Relaxed point defects in AgNa3Y4S2Se6 (R-3m)

Each is one defect in a periodic cell, named by the atoms that it adds and removes. Nearby atoms may have rearranged, and its site needn't be the most stable one. Unless it was free, the lattice is the bulk crystal's, which may come from another functional.

One S vacancy (Ag4Na12S7Se24Y16, charge +2), loosely relaxed in r2SCAN:
63
Lattice="-8.1806 -4.7231 6.7785 0 9.4462 6.7785 -8.1806 4.7231 -6.7785" pbc="T T T"
Se -10.153 3.584 -4.953
Se -6.208 3.587 -4.953
Se -8.179 7.003 -4.96
Y -12.246 2.367 -3.372
Y -4.112 2.37 -3.371
Y -8.179 9.416 -3.373
Ag -8.18 -0.048 0.134
Na -10.366 3.47 0.085
Na -6.008 3.466 0.093
Ag -12.329 7.117 0.141
Ag -4.038 7.113 0.147
Na -8.176 7.236 0.085
Se -8.179 2.376 1.738
Se -10.213 5.901 1.743
Se -6.147 5.898 1.743
Se -10.241 -1.174 1.789
Se -6.12 -1.175 1.787
Se -14.32 5.893 1.789
Se -2.038 5.891 1.788
Se -12.259 9.459 1.785
Se -4.1 9.461 1.785
S -12.178 2.414 1.866
S -4.181 2.413 1.868
S -8.177 9.337 1.867
Y -14.08 1.326 3.177
Y -2.28 1.325 3.173
Y -8.179 11.525 3.18
Y -10.173 1.18 3.415
Y -6.187 1.179 3.411
Y -8.179 4.716 3.402
Y -12.254 4.764 3.414
Y -4.104 4.764 3.414
Y -10.256 8.234 3.415
Y -6.099 8.231 3.416
S -8.178 -0.01 4.861
S -12.276 7.086 4.859
S -4.08 7.084 4.861
Se -12.336 0.047 4.993
Se -4.022 0.043 4.992
Se -14.307 3.463 4.998
Se -10.239 3.539 5.014
Se -6.118 3.535 5.014
Se -2.05 3.46 4.997
Se -8.18 7.093 5.007
Se -10.15 10.662 5.001
Se -6.205 10.661 5
Na -10.202 -1.124 6.731
Na -6.148 -1.122 6.732
Na -14.262 5.891 6.73
Na -2.098 5.888 6.73
Na -12.226 9.408 6.729
Na -4.13 9.409 6.73
Na -8.181 2.401 6.807
Na -10.192 5.886 6.811
Na -6.171 5.884 6.812
S -8.18 4.723 8.732
Y -10.215 3.555 10.177
Y -6.144 3.556 10.179
Y -8.18 7.07 10.179
Se -8.179 2.332 11.806
Se -10.25 5.922 11.812
Se -6.108 5.923 11.812
Ag -8.18 4.719 13.351

One S vacancy (Ag4Na12S7Se24Y16, charge +1, atomic moments summing to 0.3 μB), relaxed in r2SCAN:
63
Lattice="-8.1806 -4.7231 6.7785 0 9.4462 6.7785 -8.1806 4.7231 -6.7785" pbc="T T T"
Se -10.192 3.564 -5.003
Se -6.167 3.565 -5.001
Se -8.179 7.048 -4.999
Y -12.255 2.367 -3.385
Y -4.102 2.367 -3.384
Y -8.179 9.428 -3.383
Ag -8.177 -0.001 0.08
Na -10.351 3.471 0.096
Na -6.008 3.471 0.097
Ag -12.288 7.097 0.075
Ag -4.081 7.094 0.084
Na -8.18 7.229 0.094
Se -10.235 -1.173 1.771
Se -6.125 -1.174 1.771
Se -8.18 2.371 1.762
Se -14.317 5.895 1.772
Se -10.217 5.903 1.76
Se -6.144 5.902 1.762
Se -2.044 5.896 1.771
Se -12.261 9.455 1.768
Se -4.098 9.454 1.769
S -12.239 2.373 1.908
S -4.118 2.373 1.909
S -8.179 9.416 1.907
Y -14.205 1.249 3.286
Y -2.151 1.248 3.287
Y -8.179 11.679 3.292
Y -10.197 1.178 3.405
Y -6.161 1.178 3.404
Y -12.264 4.745 3.405
Y -8.18 4.721 3.405
Y -4.095 4.744 3.405
Y -10.246 8.253 3.405
Y -6.113 8.252 3.406
S -8.178 -0.013 4.84
S -12.275 7.086 4.838
S -4.082 7.085 4.84
Se -12.304 0.018 5.003
Se -4.054 0.018 5.003
Se -14.313 3.503 5.004
Se -10.24 3.537 5.017
Se -6.118 3.536 5.017
Se -2.044 3.503 5.004
Se -8.18 7.1 5.012
Se -10.189 10.646 5.008
Se -6.168 10.646 5.008
Na -10.192 -1.163 6.758
Na -6.168 -1.164 6.755
Na -8.18 2.357 6.773
Na -14.284 5.925 6.754
Na -10.233 5.91 6.776
Na -6.131 5.908 6.776
Na -2.076 5.924 6.753
Na -12.274 9.407 6.75
Na -4.087 9.406 6.751
S -8.181 4.723 8.712
Y -10.214 3.554 10.156
Y -6.144 3.553 10.155
Y -8.18 7.068 10.155
Se -8.179 2.345 11.784
Se -10.235 5.913 11.79
Se -6.121 5.913 11.787
Ag -8.176 4.72 13.448

One Se vacancy (Ag4Na12S8Se23Y16, charge +2), loosely relaxed in r2SCAN:
63
Lattice="-8.1806 -4.7231 6.7785 0 9.4462 6.7785 -8.1806 4.7231 -6.7785" pbc="T T T"
Se -10.206 3.55 -5.008
Se -8.139 7.118 -4.961
S -8.13 4.76 -1.966
Se -10.14 8.287 -1.781
Ag -8.167 -0.007 0.026
Na -4.096 -0.005 0.019
Na -10.204 3.536 -0.027
Na -6.146 3.524 0.016
Na -2.07 3.528 -0.025
Na -8.217 7.053 0.036
Ag -3.986 7.001 0.127
Se -10.159 5.942 1.707
Se -6.129 5.92 1.743
Se -2.094 5.938 1.706
Se -4.099 9.433 1.74
Se -6.131 12.918 1.71
Se -10.249 -1.167 1.79
Se -6.137 -1.177 1.776
Se -8.202 2.379 1.79
Se -14.322 5.853 1.821
Se -12.264 9.432 1.77
S -8.16 9.438 1.925
S -12.347 2.407 2.018
S -4.087 2.378 1.957
Y -14.329 0.982 3.219
Y -12.091 4.839 3.214
Y -4.094 -2.356 3.391
Y -8.177 -2.349 3.394
Y -10.235 1.191 3.408
Y -6.142 1.176 3.394
Y -2.052 1.182 3.391
Y -8.154 4.722 3.416
Y -4.119 4.716 3.413
Y -10.204 8.299 3.402
Y -6.128 8.266 3.414
Y -2.052 8.302 3.416
Y -8.199 11.776 3.405
Y -4.07 11.782 3.417
S -12.276 7.024 4.811
S -4.077 7.078 4.834
S -8.198 0.013 4.852
Se -4.081 0.013 5.028
Se -12.345 0.06 5.009
Se -6.128 3.544 5.038
Se -10.318 3.577 5.012
Se -16.334 7 4.996
Se -8.18 7.083 5.016
Se -10.22 10.626 5.029
Se -6.133 10.631 5.017
Na -8.179 2.395 6.75
Na -12.25 9.415 6.739
Na -6.137 -1.18 6.76
Ag -4.11 2.362 6.78
Na -10.217 5.921 6.793
Na -6.133 5.916 6.796
Na -2.052 5.909 6.786
Na -14.298 5.956 6.816
Ag -0.014 9.452 6.765
S -8.191 4.717 8.737
Y -8.36 0.102 9.998
Y -6.136 3.554 10.167
Se -10.22 5.902 11.82
Se -6.139 5.892 11.806

One Se vacancy (Ag4Na12S8Se23Y16, charge +1, atomic moments summing to 0.4 μB), loosely relaxed in r2SCAN:
63
Lattice="-8.1806 -4.7231 6.7785 0 9.4462 6.7785 -8.1806 4.7231 -6.7785" pbc="T T T"
Se -10.218 3.546 -5.012
Se -6.138 3.543 -5.029
Se -8.174 7.092 -5.013
Y -4.089 2.355 -3.38
S -8.151 4.75 -1.954
Ag -8.168 -0.005 0.025
Na -4.095 0 0.007
Na -10.206 3.545 -0.02
Na -6.14 3.535 0.01
Na -2.059 3.537 -0.013
Na -8.187 7.075 0.002
Ag -3.966 7.003 0.109
Se -6.131 5.918 1.749
Se -4.101 9.435 1.744
Se -10.242 -1.173 1.78
Se -6.14 -1.177 1.765
Se -8.191 2.375 1.782
Se -14.318 5.899 1.767
Se -10.216 5.907 1.756
Se -2.04 5.896 1.76
Se -12.266 9.442 1.767
S -4.092 2.372 1.949
S -8.166 9.441 1.925
S -12.299 2.382 1.971
Y -14.328 1.138 3.319
Y -12.234 4.761 3.316
Y -8.177 -2.353 3.391
Y -4.095 -2.355 3.388
Y -10.232 1.188 3.396
Y -6.138 1.174 3.394
Y -2.048 1.185 3.385
Y -8.17 4.728 3.404
Y -4.102 4.718 3.402
Y -10.214 8.282 3.393
Y -6.136 8.269 3.405
Y -2.047 8.282 3.405
Y -8.188 11.797 3.391
S -8.193 0.007 4.844
S -12.277 7.05 4.823
S -4.082 7.081 4.833
Se -12.317 0.043 5.013
Se -4.083 0.007 5.018
Se -6.135 3.54 5.024
Se -10.289 3.561 5.016
Se -1.989 3.554 5.001
Se -8.183 7.086 5.017
Se -10.222 10.628 5.016
Se -6.137 10.633 5.014
Ag -8.203 -4.7 6.757
Na -6.136 -1.18 6.77
Na -8.188 2.379 6.76
Ag -4.1 2.362 6.774
Na -14.306 5.918 6.783
Na -10.222 5.911 6.788
Na -6.134 5.907 6.785
Na -2.046 5.905 6.779
Na -12.264 9.427 6.754
S -8.189 4.721 8.729
Y -8.205 0.017 10.096
Y -6.137 3.547 10.163
Se -8.163 2.308 11.776
Se -10.229 5.904 11.798
Se -6.137 5.898 11.794

One Se vacancy (Ag4Na12S8Se23Y16, charge -1, atomic moments summing to 0.5 μB), relaxed in r2SCAN:
63
Lattice="-8.1806 -4.7231 6.7785 0 9.4462 6.7785 -8.1806 4.7231 -6.7785" pbc="T T T"
Se -10.195 3.527 -4.991
Se -8.147 7.094 -4.968
Y -6.122 5.794 -3.435
Y -10.186 5.884 -3.354
S -8.177 4.666 -1.928
Se -12.241 4.689 -1.745
Se -10.166 8.24 -1.716
Na -4.062 -0.021 0.03
Na -14.286 3.537 0.04
Na -10.185 3.514 0.018
Na -6.099 3.566 0.016
Na -2.047 3.582 0.03
Na -8.184 6.974 0.031
Na -10.186 10.608 0.032
Se -10.187 -1.193 1.789
Se -6.112 -1.193 1.802
Se -8.153 2.336 1.792
Se -14.281 5.92 1.762
Se -10.186 5.911 1.763
Se -6.101 5.886 1.805
Se -12.242 9.427 1.798
Se -4.061 9.416 1.803
Se -6.117 12.931 1.754
Se -1.958 5.854 1.874
S -8.135 9.413 1.948
S -4.06 2.342 1.992
S -12.272 2.362 1.969
Y -8.158 -2.372 3.426
Y -10.229 1.179 3.433
Y -6.12 1.168 3.426
Y -8.149 4.706 3.407
Y -4.048 4.725 3.408
Y -12.209 4.771 3.354
Y -14.278 8.235 3.438
Y -6.087 8.236 3.396
Y -2.019 8.229 3.411
Y -10.18 8.253 3.405
Y -12.243 11.785 3.397
Y -8.146 11.765 3.406
Y -4.06 11.778 3.416
Y -16.249 4.718 3.481
S -8.162 -0.013 4.877
S -12.211 7.105 4.873
S -4.059 7.064 4.888
Se -12.264 -0.015 4.997
Se -10.241 3.546 5
Se -8.15 7.067 5.044
Se -14.281 10.619 5.046
Se -10.205 10.615 5.032
Se -6.115 3.523 5.051
Se -16.319 7.086 5.072
Se -6.113 10.603 5.05
Ag -14.062 3.36 5.246
Ag -4.078 2.333 6.639
Ag -8.184 9.4 6.717
Ag -8.171 -4.579 6.826
Na -8.218 2.362 6.811
Na -14.233 5.949 6.79
Na -10.222 5.861 6.806
Na -6.106 5.885 6.813
Na -12.227 9.423 6.796
S -8.144 4.712 8.77
Se -10.191 5.888 11.835

One Ag vacancy (Ag3Na12S8Se24Y16, charge -1), relaxed in r2SCAN:
63
Lattice="-8.1806 -4.7231 6.7785 0 9.4462 6.7785 -8.1806 4.7231 -6.7785" pbc="T T T"
Se -10.227 3.54 -4.984
Se -6.133 3.538 -4.982
Se -8.18 7.085 -4.981
Y -8.182 2.379 -3.4
Y -10.209 5.892 -3.402
Y -6.147 5.896 -3.403
S -8.177 4.724 -1.918
Na -4.041 0.002 -0.005
Na -14.333 3.494 -0.003
Na -10.229 3.539 -0.007
Na -6.131 3.538 -0.005
Na -8.182 7.087 -0.004
Na -6.169 10.66 -0.001
Se -10.224 -1.17 1.747
Se -6.137 -1.171 1.749
Se -14.306 5.899 1.746
Se -2.055 5.898 1.747
Se -12.262 9.44 1.749
Se -4.099 9.44 1.747
Se -8.182 2.367 1.767
Se -10.223 5.9 1.767
Se -6.138 5.901 1.766
S -12.264 2.363 1.938
S -4.093 2.361 1.943
S -8.177 9.446 1.937
Y -10.227 1.171 3.385
Y -6.134 1.173 3.385
Y -12.281 4.722 3.385
Y -8.178 4.721 3.384
Y -4.083 4.723 3.385
Y -10.227 8.271 3.382
Y -6.13 8.269 3.385
S -8.18 -0.001 4.832
S -12.263 7.082 4.829
S -4.089 7.082 4.827
Se -12.261 0.004 5.021
Se -4.099 0.005 5.019
Se -14.304 3.542 5.023
Se -10.221 3.543 5.002
Se -6.137 3.542 5.004
Se -2.054 3.543 5.018
Se -8.179 7.076 5.001
Se -10.222 10.611 5.022
Se -6.138 10.613 5.02
Na -10.2 -1.231 6.771
Ag -12.27 2.361 6.775
Na -8.181 2.361 6.778
Ag -4.09 2.361 6.773
Na -10.227 5.904 6.777
Na -6.134 5.904 6.779
Na -2.019 5.943 6.773
Na -12.319 9.445 6.776
Ag -8.18 9.445 6.775
S -8.176 4.723 8.688
Y -8.177 -0.003 10.162
Y -10.21 3.55 10.169
Y -6.147 3.545 10.171
Y -12.268 7.082 10.165
Y -8.183 7.067 10.173
Y -4.086 7.084 10.162
Se -8.18 2.357 11.749
Se -10.226 5.899 11.75
Se -6.131 5.902 11.748

One Y vacancy (Ag4Na12S8Se24Y15, charge -3), relaxed in r2SCAN:
63
Lattice="-8.1806 -4.7231 6.7785 0 9.4462 6.7785 -8.1806 4.7231 -6.7785" pbc="T T T"
Se -10.219 3.545 -5.046
Se -6.136 3.545 -5.043
Se -8.179 7.084 -5.047
Y -12.265 2.363 -3.39
S -8.173 4.724 -1.967
Na -12.217 0.002 -0.003
Na -4.137 0.002 -0.002
Na -10.161 3.579 0.05
Na -10.245 10.581 -0.001
Na -6.184 3.572 0.053
Na -8.179 7.029 0.055
Se -8.178 2.173 1.656
Se -10.386 5.999 1.657
Se -5.973 5.998 1.657
Se -10.243 -1.213 1.814
Se -6.113 -1.214 1.816
Se -14.35 5.909 1.816
Se -2.006 5.908 1.82
Se -12.291 9.481 1.815
Se -4.065 9.478 1.814
S -12.268 2.36 1.91
S -4.083 2.36 1.915
S -8.178 9.451 1.914
Y -8.18 -2.353 3.392
Y -14.306 1.19 3.374
Y -2.047 1.184 3.376
Y -10.181 1.255 3.388
Y -6.173 1.256 3.389
Y -16.356 4.721 3.387
Y -12.19 4.722 3.386
Y -4.169 4.723 3.387
Y -10.181 8.195 3.387
Y -6.173 8.193 3.386
Y -14.306 8.264 3.399
Y -2.048 8.268 3.399
Y -8.18 11.798 3.382
S -8.177 -0.005 4.861
S -12.271 7.085 4.861
S -4.082 7.088 4.86
Se -12.292 -0.034 4.957
Se -4.064 -0.032 4.959
Se -14.349 3.541 4.959
Se -2.006 3.541 4.957
Se -10.241 10.662 4.962
Se -6.114 10.663 4.959
Se -10.383 3.451 5.116
Se -5.974 3.451 5.117
Se -8.178 7.272 5.116
Na -8.179 2.414 6.717
Na -10.172 5.874 6.719
Na -6.175 5.88 6.716
Na -10.25 -1.133 6.777
Na -6.104 -1.132 6.775
Ag -12.27 2.361 6.775
Ag -4.089 2.36 6.772
Na -14.284 5.858 6.777
Ag -8.179 9.445 6.775
S -8.175 4.723 8.739
Y -12.264 7.081 10.165
Se -8.177 2.362 11.818
Se -10.217 5.904 11.823
Se -6.136 5.905 11.819
Ag -8.178 4.722 13.554

One Y vacancy (Ag4Na12S8Se24Y15, charge -2, atomic moments summing to 0.7 μB), relaxed in r2SCAN:
63
Lattice="-8.1806 -4.7231 6.7785 0 9.4462 6.7785 -8.1806 4.7231 -6.7785" pbc="T T T"
Se -10.222 3.54 -5.038
Se -6.134 3.542 -5.044
Se -8.174 7.085 -5.039
S -8.177 4.722 -1.974
Na -12.228 0.004 -0.002
Na -4.123 0.003 0
Na -10.172 3.576 0.045
Na -6.178 3.571 0.046
Na -8.178 7.03 0.047
Na -10.241 10.586 -0.006
Se -8.177 2.153 1.636
Se -10.39 6.004 1.641
Se -5.961 6.005 1.641
Se -10.233 -1.204 1.8
Se -6.123 -1.2 1.795
Se -14.345 5.908 1.806
Se -2.015 5.909 1.802
Se -12.287 9.478 1.803
Se -4.065 9.475 1.806
S -12.266 2.365 1.916
S -4.091 2.364 1.92
S -8.179 9.446 1.917
Y -12.273 -2.357 3.386
Y -4.091 -2.36 3.387
Y -8.172 -2.35 3.405
Y -14.304 1.181 3.368
Y -10.196 1.239 3.395
Y -6.158 1.237 3.399
Y -2.048 1.187 3.37
Y -12.203 4.728 3.383
Y -4.146 4.725 3.391
Y -10.197 8.204 3.376
Y -6.16 8.208 3.378
Y -14.307 8.263 3.404
Y -2.046 8.255 3.406
Y -8.172 11.801 3.369
S -8.18 0.003 4.859
S -12.267 7.085 4.858
S -4.091 7.088 4.859
Se -12.285 -0.027 4.974
Se -4.064 -0.028 4.97
Se -14.342 3.538 4.966
Se -2.009 3.537 4.969
Se -10.23 10.649 4.973
Se -6.12 10.648 4.976
Se -10.392 3.442 5.132
Se -5.965 3.444 5.129
Se -8.177 7.293 5.137
Na -8.177 2.416 6.728
Na -10.179 5.876 6.725
Na -6.175 5.875 6.724
Na -10.244 -1.142 6.781
Na -6.109 -1.138 6.775
Ag -12.27 2.363 6.774
Ag -4.088 2.361 6.773
Na -14.29 5.863 6.776
Ag -8.18 9.446 6.775
S -8.181 4.728 8.75
Y -8.182 0.004 10.165
Se -8.174 2.364 11.817
Se -10.222 5.906 11.81
Se -6.133 5.905 11.816
Ag -8.181 4.724 13.554

One interstitial S atom (Ag4Na12S9Se24Y16, charge -2), loosely relaxed in r2SCAN:
65
Lattice="-8.1806 -4.7231 6.7785 0 9.4462 6.7785 -8.1806 4.7231 -6.7785" pbc="T T T"
Se -10.24 3.533 -4.974
Se -6.168 3.628 -4.914
Se -8.119 7.008 -4.914
Y -12.27 2.359 -3.352
Y -4.09 2.398 -3.252
Y -8.151 9.425 -3.256
Y -6.152 5.891 -3.244
S -8.234 4.687 -1.873
Se -4.089 4.648 -1.626
Se -6.199 8.3 -1.63
Na -6.232 3.372 0.02
Na -1.948 3.372 0.023
Ag -12.271 7.112 0.03
Na -8.375 7.08 0.019
Na -6.232 10.792 0.02
Na -12.271 -0.009 0.086
Na -14.322 3.543 0.085
Na -10.221 3.544 0.085
Se -6.595 5.631 1.686
S -4.09 7.084 1.653
Se -6.123 -1.19 1.805
Se -12.272 9.463 1.805
Se -10.195 -1.095 1.865
Se -8.241 2.286 1.863
S -4.091 2.308 1.891
Se -14.223 5.888 1.862
Se -10.317 5.889 1.861
S -8.222 9.467 1.892
S -12.272 2.36 2.107
Y -4.09 4.866 3.093
Y -6.007 8.193 3.088
Y -6.123 1.193 3.409
Y -2.059 1.192 3.41
Y -10.209 8.267 3.409
Y -8.176 11.786 3.411
Y -10.209 1.171 3.535
Y -12.269 4.736 3.536
Y -8.214 4.698 3.531
S -8.126 -0.037 4.904
S -12.271 7.145 4.905
S -4.089 7.083 4.865
Se -4.09 -0.014 5.048
Se -6.04 3.556 4.988
Se -2.139 3.558 4.985
Se -8.118 7.153 4.983
Se -6.166 10.534 4.986
Se -10.234 10.628 5.05
Se -10.168 3.573 5.152
Ag -12.278 2.356 6.018
Na -6.061 5.947 6.713
Na -2.12 5.946 6.714
Na -4.09 9.358 6.714
Na -7.988 2.355 6.798
Na -10.13 6.069 6.798
Ag -8.148 9.426 6.791
Ag -0.032 9.426 6.793
Se -9.767 0.908 8.468
Se -12.271 5.257 8.47
S -8.138 4.745 8.669
Y -10.352 3.47 9.865
Y -6.154 3.543 10.188
Y -8.186 7.063 10.189
Se -8.244 2.428 11.761
Se -10.194 5.811 11.766
Se -6.126 5.906 11.827

One interstitial S atom (Ag4Na12S9Se24Y16, charge -1, atomic moments summing to 0.7 μB), relaxed in r2SCAN:
65
Lattice="-8.1806 -4.7231 6.7785 0 9.4462 6.7785 -8.1806 4.7231 -6.7785" pbc="T T T"
Se -10.232 3.536 -4.976
Se -6.162 3.609 -4.943
Se -8.146 7.056 -4.927
Y -10.238 5.901 -3.37
Y -12.27 2.364 -3.348
Y -4.09 2.385 -3.3
Y -6.15 5.894 -3.292
Y -8.143 9.436 -3.254
S -8.215 4.704 -1.892
Se -4.09 4.652 -1.678
Se -6.197 8.307 -1.649
Ag -8.141 -0.008 0.025
Ag -0.038 -0.008 0.026
Na -6.209 3.419 0.008
Na -1.972 3.422 0.01
Na -8.369 7.112 0.008
Na -6.208 10.769 0.022
Na -12.27 0.002 0.066
Na -14.319 3.546 0.07
Na -10.222 3.546 0.07
Ag -12.269 7.114 0.059
S -4.117 6.769 1.6
Se -6.578 5.74 1.708
Se -6.13 -1.186 1.803
Se -10.199 -1.113 1.837
Se -14.247 5.895 1.846
Se -10.292 5.894 1.847
Se -12.271 9.462 1.807
Se -8.215 2.334 1.854
S -4.091 2.326 1.898
S -8.201 9.461 1.912
S -12.271 2.371 2.075
Y -4.088 4.753 3.236
Y -6.017 8.2 3.16
Y -6.124 1.177 3.409
Y -10.207 8.272 3.414
Y -8.172 11.785 3.414
Y -10.211 1.17 3.487
Y -12.271 4.747 3.502
Y -8.219 4.71 3.533
S -8.145 -0.018 4.888
S -12.27 7.133 4.897
S -4.09 7.075 4.867
Se -6.065 3.55 5.008
Se -2.112 3.551 5.005
Se -8.114 7.15 5
Se -6.149 10.546 4.99
Se -10.226 10.631 5.05
Se -4.089 -0.004 5.05
Se -10.165 3.583 5.132
Ag -12.272 2.376 5.974
Na -6.066 5.948 6.741
Na -2.112 5.948 6.74
Na -4.09 9.362 6.728
Na -7.994 2.386 6.791
Na -10.151 6.048 6.801
Se -9.794 1.024 8.49
Se -12.267 5.107 8.49
S -8.161 4.738 8.692
Y -10.345 3.475 9.94
Y -6.154 3.549 10.193
Y -8.188 7.061 10.194
Se -8.246 2.428 11.779
Se -10.21 5.822 11.769
Se -6.132 5.909 11.828

One interstitial Se atom (Ag4Na12S8Se25Y16, charge -2), loosely relaxed in r2SCAN:
65
Lattice="-8.1806 -4.7231 6.7785 0 9.4462 6.7785 -8.1806 4.7231 -6.7785" pbc="T T T"
Ag -8.205 4.705 -6.734
Se -10.244 3.53 -4.968
Se -6.17 3.617 -4.914
Se -8.13 7.011 -4.919
Y -8.18 2.343 -3.362
Y -10.237 5.912 -3.362
Y -12.271 2.359 -3.338
Y -6.156 5.891 -3.269
Y -4.09 2.387 -3.235
Y -8.158 9.43 -3.243
S -8.227 4.689 -1.875
Se -4.091 4.63 -1.643
Se -6.212 8.308 -1.644
Ag -8.156 -0.015 0.045
Na -6.222 3.377 0.026
Na -1.962 3.377 0.028
Na -8.358 7.08 0.022
Na -6.231 10.783 0.023
Na -12.271 -0.014 0.089
Na -14.327 3.547 0.086
Na -10.215 3.547 0.087
Ag -12.269 7.106 0.055
Se -4.091 7.091 1.539
Se -6.606 5.617 1.704
Se -6.118 -1.193 1.81
Se -12.271 9.468 1.809
Se -10.192 -1.106 1.865
Se -8.231 2.29 1.862
S -4.09 2.302 1.898
Se -14.233 5.897 1.858
Se -10.308 5.897 1.858
S -8.224 9.468 1.898
S -12.272 2.36 2.075
Y -4.09 4.835 3.12
Y -6.034 8.211 3.119
Y -8.18 -2.38 3.415
Y -6.124 1.188 3.416
Y -14.329 8.271 3.413
Y -10.214 8.271 3.413
Y -10.205 1.169 3.51
Y -12.27 4.739 3.509
Y -8.204 4.706 3.543
S -8.134 -0.034 4.902
S -12.271 7.137 4.901
S -4.089 7.082 4.859
Se -6.04 3.55 5.002
Se -2.138 3.552 5
Se -8.124 7.158 4.997
Se -6.174 10.536 5.002
Se -4.09 -0.013 5.054
Se -10.152 3.583 5.135
Se -10.234 10.628 5.057
Ag -12.274 2.354 5.819
Na -6.06 5.947 6.719
Na -2.118 5.946 6.719
Na -4.09 9.355 6.719
Na -8.004 2.356 6.802
Na -10.134 6.06 6.801
Se -9.759 0.895 8.481
Se -12.272 5.277 8.484
S -8.137 4.745 8.674
Y -10.327 3.488 9.896
Se -8.238 2.434 11.773
Se -10.186 5.813 11.781
Se -6.126 5.905 11.834

One interstitial Se atom (Ag4Na12S8Se25Y16, charge -1, atomic moments summing to 0.7 μB), loosely relaxed in r2SCAN:
65
Lattice="-8.1806 -4.7231 6.7785 0 9.4462 6.7785 -8.1806 4.7231 -6.7785" pbc="T T T"
Ag -8.21 4.718 -6.715
Se -10.235 3.533 -4.972
Se -6.162 3.598 -4.95
Se -8.153 7.058 -4.932
Y -10.236 5.897 -3.37
Y -12.27 2.366 -3.335
Y -4.089 2.376 -3.294
Y -6.154 5.89 -3.319
Y -8.148 9.443 -3.245
S -8.21 4.709 -1.9
Se -4.091 4.638 -1.701
Se -6.21 8.31 -1.662
Na -6.207 3.427 0.011
Na -1.977 3.438 0.015
Na -8.369 7.117 0.008
Na -6.201 10.758 0.022
Na -12.27 0.001 0.065
Ag -8.149 -0.001 0.065
Na -10.217 3.55 0.069
Na -14.322 3.55 0.068
Ag -12.269 7.109 0.095
Se -4.119 6.751 1.508
Se -6.617 5.737 1.709
Se -6.126 -1.19 1.808
Se -10.197 -1.125 1.831
Se -14.248 5.902 1.845
Se -10.292 5.9 1.846
Se -12.271 9.468 1.813
Se -8.209 2.335 1.851
S -4.091 2.331 1.908
S -8.203 9.464 1.917
S -12.27 2.374 2.048
Y -6.042 8.206 3.183
Y -4.088 4.723 3.286
Y -8.186 -2.382 3.419
Y -6.125 1.173 3.41
Y -14.332 8.273 3.419
Y -10.209 8.273 3.417
Y -8.173 11.787 3.416
Y -10.207 1.166 3.462
Y -8.213 4.718 3.544
Y -12.272 4.753 3.483
S -8.151 -0.014 4.883
S -12.269 7.128 4.895
S -4.091 7.073 4.869
Se -6.069 3.541 5.022
Se -2.108 3.542 5.019
Se -8.121 7.156 5.016
Se -6.153 10.546 5
Se -4.089 0 5.055
Se -10.152 3.586 5.12
Se -10.224 10.631 5.054
Ag -12.271 2.376 5.802
Na -6.068 5.947 6.749
Na -2.11 5.946 6.748
Na -4.09 9.362 6.739
Na -7.994 2.391 6.791
Na -10.157 6.037 6.802
Se -9.759 1.027 8.495
Se -12.266 5.113 8.502
S -8.157 4.742 8.699
Y -10.322 3.483 9.964
Se -8.239 2.432 11.794
Se -10.207 5.824 11.782
Se -6.133 5.909 11.833

One interstitial Na atom (Ag4Na13S8Se24Y16, charge +1), loosely relaxed in r2SCAN:
65
Lattice="-8.1806 -4.7231 6.7785 0 9.4462 6.7785 -8.1806 4.7231 -6.7785" pbc="T T T"
Se -10.137 3.578 -4.896
Se -6.068 3.585 -4.947
Se -8.098 7.103 -4.94
Y -12.225 2.387 -3.343
Y -8.075 2.385 -3.291
Y -10.145 5.956 -3.285
S -8.107 4.747 -1.868
Se -10.163 1.23 -1.717
Se -6.053 1.211 -1.737
Se -12.185 4.739 -1.711
Se -10.139 8.297 -1.73
Na -12.19 0.034 0.044
Na -6.097 3.602 0.04
Na -8.087 7.057 0.044
Na -16.099 0.154 0.084
Na -14.219 3.571 0.058
Na -10.149 3.563 0.074
Ag -12.078 7.109 0.058
Na -4.278 0.39 0.23
Na -9.962 10.271 0.227
Se -10.144 -1.145 1.797
Se -6.056 -1.132 1.813
Se -8.089 2.374 1.821
Se -14.226 5.928 1.809
Se -10.143 5.939 1.826
Se -6.038 5.941 1.807
Se -12.171 9.47 1.817
S -12.2 2.388 2.025
S -4.003 2.396 2.022
S -8.098 9.473 2.026
Y -12.202 -2.34 3.383
Y -8.087 -2.314 3.385
Y -10.136 1.211 3.444
Y -8.082 4.735 3.423
Y -4.008 4.739 3.407
Y -16.288 4.752 3.387
Y -12.185 4.754 3.449
Y -14.214 8.292 3.389
Y -6.062 8.302 3.408
Y -14.225 1.215 3.482
Y -6.07 1.214 3.485
Y -10.146 8.277 3.486
S -4.011 7.11 4.795
S -8.104 0.001 4.897
S -12.207 7.124 4.901
Se -14.239 10.652 5.017
Se -12.178 -0.021 5.061
Se -14.266 3.603 5.069
Se -10.132 3.572 5.062
Se -6.033 3.584 5.063
Se -8.072 7.096 5.058
Ag -2.184 8.187 6.118
Ag -12.309 2.312 6.544
Ag -8.263 9.399 6.663
Na -10.111 -1.179 6.801
Na -8.06 2.361 6.784
Na -5.999 5.949 6.81
Na -14.241 5.979 6.805
Na -10.154 5.954 6.784
Se -10.147 1.163 8.512
Se -12.233 4.77 8.513
S -8.058 4.772 8.687
Y -10.138 3.571 9.919
Se -8.124 2.4 11.776
Se -10.148 5.911 11.768
